Relaxed surfaces of RbBO2 (R-3c)

Miller indices refer to the conventional cell with roughly a = 13.2 Å, c = 7.7 Å. A slab's termination, or an adsorbate's site, needn't be the most stable one. Unless it was free, the lattice is the bulk crystal's, which may come from another functional.

A (11-20) slab (12 B, 24 O and 12 Rb atoms), relaxed in r2SCAN:
48
Lattice="7.7148 0 0 2.5716 7.6086 0 0 0 28.2717" pbc="T T F"
Rb 7.963 2.082 7.956
Rb 6.181 5.526 7.956
O 1.929 0 8.127
O 5.786 0 9.341
B 1.929 0 9.435
O 5.674 2.408 9.379
O 8.469 5.2 9.379
B 5.674 1.244 10.004
B 8.47 6.364 10.004
Rb 3.214 3.804 10.095
O 1.754 1.189 10.19
O 4.674 6.42 10.19
O 5.628 1.185 11.422
O 8.515 6.424 11.422
B 1.856 1.25 11.599
Rb 7.072 3.804 11.569
B 4.573 6.359 11.599
B 5.786 0 12.181
O 1.869 2.395 12.248
O 4.56 5.214 12.248
O 1.929 0 12.258
O 5.786 0 13.5
Rb 4.513 2.585 13.7
Rb 1.916 5.023 13.7
Rb 0.631 1.219 14.571
Rb 5.798 6.389 14.571
O 7.072 3.804 14.772
O 3.274 1.409 16.024
O 3.214 3.804 16.014
O 3.155 6.199 16.024
B 7.072 3.804 16.09
Rb 5.786 0 16.702
B 3.287 2.555 16.673
B 3.142 5.054 16.673
O 7.23 2.62 16.85
O 6.914 4.989 16.85
O 3.389 2.615 18.081
O 3.04 4.993 18.081
Rb 1.929 0 18.177
B 7.184 2.56 18.268
B 6.96 5.049 18.268
B 3.214 3.804 18.837
O 7.184 1.396 18.893
O 7.072 3.804 18.931
O 6.96 6.213 18.893
O 3.214 3.804 20.145
Rb 4.895 1.722 20.316
Rb 9.248 5.887 20.316
